Relaxed point defects in Ba9As2Se6 (Cmcm)

Each is one defect in a periodic cell, named by the atoms that it adds and removes. Nearby atoms may have rearranged, and its site needn't be the most stable one. Unless it was free, the lattice is the bulk crystal's, which may come from another functional.

One Se vacancy (As12Ba54Se35), relaxed in r2SCAN:
101
Lattice="-7.0221 -7.8284 0 7.0221 -7.8284 0 0 0 35.5238" pbc="T T T"
Ba -4.68 -5.704 0.974
Ba 0 -5.704 0.978
Ba 4.68 -5.704 0.974
Se 0 -11.39 1.948
Se -2.338 -3.555 1.963
Se 2.338 -3.555 1.963
Ba -2.331 -9.273 3.008
Ba 2.331 -9.273 3.008
Ba 0 -1.433 3.023
Se -4.666 -7.095 3.994
Se 0 -7.093 4.017
Se 4.666 -7.095 3.994
Ba 0 -12.704 4.937
Ba -2.337 -4.864 4.928
Ba 2.337 -4.864 4.928
As -2.334 -10.71 6.129
As 2.334 -10.71 6.129
As 0 -2.86 6.154
Ba -4.63 -8.604 6.789
Ba 0 -8.589 6.828
Ba 4.63 -8.604 6.789
Ba -2.372 -12.331 8.881
Ba 2.372 -12.331 8.881
Se -2.347 -6.832 8.881
Se 2.347 -6.832 8.881
Ba 0 -4.522 8.881
Ba 0 -8.589 10.934
Ba -4.63 -8.604 10.973
Ba 4.63 -8.604 10.973
As -2.334 -10.71 11.633
As 2.334 -10.71 11.633
As 0 -2.86 11.608
Ba 0 -12.704 12.825
Ba -2.337 -4.864 12.834
Ba 2.337 -4.864 12.834
Se 0 -7.093 13.745
Se -4.666 -7.095 13.768
Se 4.666 -7.095 13.768
Ba 0 -1.433 14.739
Ba -2.331 -9.273 14.754
Ba 2.331 -9.273 14.754
Se 0 -11.39 15.814
Se -2.338 -3.555 15.799
Se 2.338 -3.555 15.799
Ba -4.68 -5.704 16.788
Ba 0 -5.704 16.784
Ba 4.68 -5.704 16.788
Se -2.338 -7.828 17.783
Se 2.338 -7.828 17.783
Se 0 0 17.778
Ba -4.682 -9.951 18.773
Ba 0 -9.953 18.78
Ba 4.682 -9.951 18.773
Se -2.343 -12.098 19.76
Se 2.343 -12.098 19.76
Se 0 -4.269 19.755
Ba 0 -14.215 20.815
Ba -2.34 -6.387 20.817
Ba 2.34 -6.387 20.817
Se -4.682 -8.561 21.803
Se 0 -8.561 21.808
Se 4.682 -8.561 21.803
Ba -2.341 -10.789 22.726
Ba 2.341 -10.789 22.726
Ba 0 -2.961 22.723
As 0 -12.782 23.922
As -2.34 -4.953 23.923
As 2.34 -4.953 23.923
Ba -4.681 -7.07 24.61
Ba 0 -7.069 24.613
Ba 4.681 -7.07 24.61
Ba 0 -11.118 26.643
Se -2.341 -8.836 26.643
Se 2.341 -8.836 26.643
Ba -2.34 -3.288 26.643
Ba 2.34 -3.288 26.643
Se 0 -1.006 26.643
Ba -4.681 -7.07 28.675
Ba 0 -7.069 28.673
Ba 4.681 -7.07 28.675
As 0 -12.782 29.363
As -2.34 -4.953 29.362
As 2.34 -4.953 29.362
Ba -2.341 -10.789 30.56
Ba 2.341 -10.789 30.56
Ba 0 -2.961 30.563
Se -4.682 -8.561 31.482
Se 0 -8.561 31.478
Se 4.682 -8.561 31.482
Ba 0 -14.215 32.47
Ba -2.34 -6.387 32.469
Ba 2.34 -6.387 32.469
Se -2.343 -12.098 33.526
Se 2.343 -12.098 33.526
Se 0 -4.269 33.531
Ba -4.682 -9.951 34.512
Ba 0 -9.953 34.505
Ba 4.682 -9.951 34.512
Se -2.338 -7.828 35.503
Se 2.338 -7.828 35.503
Se 0 0 35.508
